Relaxed surfaces of Hf2Ti3Ga4 (Cmcm)

Miller indices refer to the conventional cell with roughly a = 14.0 Å, b = 8.0 Å, c = 5.6 Å. A slab's termination, or an adsorbate's site, needn't be the most stable one. Unless it was free, the lattice is the bulk crystal's, which may come from another functional.

A (100) slab (16 Ga, 8 Hf and 12 Ti atoms), relaxed in r2SCAN:
36
Lattice="5.5424 0 0 0 8.0346 0 0 0 27.1642" pbc="T T F"
Ga 1.386 1.656 7.454
Ga 4.157 6.379 7.454
Hf 4.157 1.241 7.961
Hf 1.386 6.794 7.961
Ti 0 4.017 8.065
Ti 2.771 4.017 8.065
Ga 0 0 9.882
Ga 2.771 0 9.882
Ti 1.386 2.222 10.199
Ga 4.157 3.081 10.195
Ga 1.386 4.954 10.195
Ti 4.157 5.812 10.199
Hf 4.157 1.002 11.981
Hf 1.386 7.032 11.981
Ti 0 4.017 12.442
Ti 2.771 4.017 12.442
Ga 1.386 1.606 12.812
Ga 4.157 6.429 12.812
Ga 4.157 2.412 14.352
Ga 1.386 5.623 14.352
Ti 0 0 14.722
Ti 2.771 0 14.722
Hf 1.386 3.015 15.183
Hf 4.157 5.019 15.183
Ga 1.386 0.936 16.969
Ti 4.157 1.795 16.965
Ti 1.386 6.24 16.965
Ga 4.157 7.098 16.969
Ga 0 4.017 17.282
Ga 2.771 4.017 17.282
Ti 0 0 19.099
Ti 2.771 0 19.099
Hf 1.386 2.776 19.204
Hf 4.157 5.258 19.204
Ga 4.157 2.362 19.71
Ga 1.386 5.673 19.71

A (110) slab (32 Ga, 16 Hf and 24 Ti atoms), relaxed in r2SCAN with the first 24 atoms held:
72
Lattice="5.5424 0 0 0 16.0433 0 0 0 27.0562" pbc="T T F"
Ga 4.157 4.998 12.547
Hf 1.386 5.743 12.52
Ga 4.157 13.019 12.547
Hf 1.386 13.765 12.52
Ga 0 0 12.561
Ga 2.771 0 12.561
Hf 4.157 2.279 12.602
Ga 1.386 3.024 12.574
Ga 0 8.022 12.561
Ga 2.771 8.022 12.561
Hf 4.157 10.3 12.602
Ga 1.386 11.046 12.574
Ti 1.386 1.096 14.454
Ti 1.386 9.117 14.454
Hf 4.157 6.922 14.557
Hf 4.157 14.943 14.557
Ti 0 4.003 14.886
Ti 2.771 4.003 14.886
Ti 0 12.025 14.886
Ti 2.771 12.025 14.886
Ga 1.386 6.527 15.189
Ga 1.386 14.548 15.189
Ga 4.157 1.595 15.317
Ga 4.157 9.617 15.317
Hf 4.157 2.944 7.681
Hf 4.157 10.966 7.681
Ti 1.386 4.968 7.764
Ti 1.386 12.99 7.764
Ga 1.386 2.387 8.001
Ga 1.386 10.408 8.001
Ga 4.157 5.611 8.151
Ti 2.798 8.006 8.151
Ti 5.515 8.006 8.151
Ga 4.157 13.633 8.151
Ti 2.798 16.028 8.151
Ti 5.515 16.028 8.151
Ga 1.386 6.434 9.894
Ga 1.386 14.456 9.894
Ga 4.157 1.535 9.968
Ga 4.157 9.556 9.968
Ti 2.773 4.014 10.124
Ti 5.54 4.014 10.124
Ti 2.773 12.035 10.124
Ti 5.54 12.035 10.124
Hf 1.386 1.116 10.538
Hf 1.386 9.138 10.538
Ti 4.157 6.919 10.597
Ti 4.157 14.941 10.597
Ga 1.386 2.43 16.715
Ga 1.386 10.451 16.715
Ga 4.157 5.514 16.832
Ga 4.157 13.535 16.832
Ti 2.775 0.014 17.168
Ti 5.538 0.014 17.168
Ti 2.775 8.036 17.168
Ti 5.538 8.036 17.168
Ti 4.157 3.037 17.577
Hf 1.386 4.993 17.621
Ti 4.157 11.059 17.577
Hf 1.386 13.014 17.621
Hf 1.386 1.68 19.32
Hf 1.386 9.702 19.32
Ga 4.157 1.196 19.413
Hf 4.157 6.397 19.382
Ga 4.157 9.218 19.413
Hf 4.157 14.418 19.382
Ga 1.386 6.947 19.456
Ga 1.386 14.968 19.456
Ga 2.815 3.98 19.982
Ga 5.499 3.98 19.982
Ga 2.815 12.002 19.982
Ga 5.499 12.002 19.982

A (001) slab (32 Ga, 16 Hf and 24 Ti atoms), relaxed in r2SCAN:
72
Lattice="8.0346 0 0 0 13.8864 0 0 0 26.0848" pbc="T T F"
Ga 3.584 7.465 7.516
Ti 0.061 9.234 7.818
Ti 3.984 11.443 7.808
Ga 2.986 13.845 8.728
Hf 4.873 5.269 8.821
Hf 0.883 1.779 8.87
Ga 6.27 2.828 8.928
Ga 7.108 6.939 8.933
Ga 6.543 11.437 8.931
Ga 2.295 4.144 8.951
Hf 5.354 8.996 9.009
Ga 2.528 9.396 9.004
Hf 1.273 11.77 8.985
Ti 5.545 0.134 9.209
Ti 1.644 6.757 9.232
Ti 3.896 2.226 10.039
Ti 7.942 4.651 10.091
Ga 7.849 13.612 10.147
Ga 3.897 7.209 10.326
Ti 3.966 11.586 10.347
Ti 8.01 9.256 10.388
Ti 2.131 0.073 11.444
Ga 1.526 2.69 11.377
Ga 5.528 4.218 11.361
Hf 6.91 1.847 11.543
Hf 2.893 5.065 11.587
Ti 6.144 6.825 11.567
Ga 1.5 11.37 11.741
Ga 5.514 9.429 11.778
Ga 0.788 6.968 11.916
Hf 6.767 11.81 11.886
Ga 4.806 13.827 11.893
Hf 2.739 8.994 11.961
Ti 4.013 2.366 12.859
Ti 8.008 4.543 12.885
Ga 0.024 13.862 12.988
Ga 3.996 6.919 13.094
Ti 0.006 9.309 13.223
Ti 4.046 11.486 13.197
Hf 1.28 2.051 14.122
Ga 3.232 0.025 14.166
Hf 5.287 4.867 14.197
Ga 7.248 6.884 14.19
Ga 6.54 2.485 14.304
Ga 2.519 4.426 14.342
Hf 5.144 8.79 14.539
Hf 1.127 12.009 14.495
Ti 5.91 13.768 14.515
Ti 1.889 7.016 14.638
Ga 2.493 9.634 14.705
Ga 6.526 11.161 14.722
Ti 4.044 2.313 15.695
Ti 0.054 4.643 15.736
Ga 0.122 0.266 15.757
Ga 4.205 6.669 15.935
Ti 0.123 9.169 16.043
Ti 4.112 11.594 15.991
Ti 6.509 7.077 16.873
Ti 2.375 13.701 16.85
Hf 6.7 2.053 17.073
Ga 1.491 2.453 17.078
Hf 2.746 4.827 17.097
Ga 1.724 11.087 17.131
Ga 4.946 13.882 17.149
Ga 5.511 4.494 17.151
Hf 3.137 8.722 17.212
Ga 5.784 9.771 17.155
Hf 7.182 12.212 17.261
Ga 1.033 6.902 17.354
Ti 3.959 2.291 18.264
Ti 0.035 4.5 18.274
Ga 0.435 0.522 18.566

A (010) slab (32 Ga, 16 Hf and 24 Ti atoms), relaxed in r2SCAN:
72
Lattice="5.5424 0 0 0 13.8864 0 0 0 30.7106" pbc="T T F"
Ga 4.157 2.974 7.872
Ti 1.386 6.943 7.855
Ga 4.157 10.912 7.872
Hf 1.386 2.423 8.259
Hf 1.386 11.463 8.259
Ga 4.157 6.943 8.535
Ga 0.032 0 8.688
Ga 2.739 0 8.688
Ti 2.772 4.723 9.426
Ti 5.541 4.723 9.426
Ti 2.772 9.163 9.426
Ti 5.541 9.163 9.426
Hf 4.157 1.758 10.356
Ga 1.386 6.943 10.414
Hf 4.157 12.129 10.356
Ga 1.386 2.631 10.928
Ga 1.386 11.255 10.928
Ti 1.386 0 11.248
Ti 4.157 6.943 11.213
Ga 4.157 4.24 11.828
Ga 4.157 9.647 11.828
Hf 1.386 4.966 12.312
Hf 1.386 8.921 12.312
Ga 4.157 0 12.461
Ti 0.001 2.297 13.298
Ti 2.771 2.297 13.298
Ti 0.001 11.589 13.298
Ti 2.771 11.589 13.298
Ga 2.777 6.943 13.394
Ga 5.537 6.943 13.394
Ga 1.386 0 14.085
Hf 4.157 4.998 14.543
Hf 4.157 8.889 14.543
Ga 1.386 4.338 14.958
Ga 1.386 9.548 14.958
Ti 4.157 0 15.13
Ti 1.386 6.943 15.58
Ga 4.157 2.605 15.752
Ga 4.157 11.282 15.752
Hf 1.386 1.945 16.167
Hf 1.386 11.941 16.167
Ga 4.157 6.943 16.625
Ga 0.005 0 17.317
Ga 2.766 0 17.317
Ti 2.772 4.646 17.412
Ti 5.542 4.646 17.412
Ti 2.772 9.24 17.412
Ti 5.542 9.24 17.412
Ga 1.386 6.943 18.249
Hf 4.157 1.978 18.398
Hf 4.157 11.908 18.398
Ga 1.386 2.703 18.882
Ga 1.386 11.183 18.882
Ti 1.386 0 19.497
Ti 4.157 6.943 19.462
Ga 4.157 4.312 19.782
Ga 4.157 9.574 19.782
Ga 4.157 0 20.296
Hf 1.386 5.186 20.353
Hf 1.386 8.701 20.353
Ti 0.001 2.221 21.284
Ti 2.77 2.221 21.284
Ti 0.001 11.666 21.284
Ti 2.77 11.666 21.284
Ga 2.804 6.943 22.022
Ga 5.51 6.943 22.022
Ga 1.386 0 22.175
Hf 4.157 4.52 22.451
Hf 4.157 9.366 22.451
Ga 1.386 3.969 22.838
Ga 1.386 9.917 22.838
Ti 4.157 0 22.855
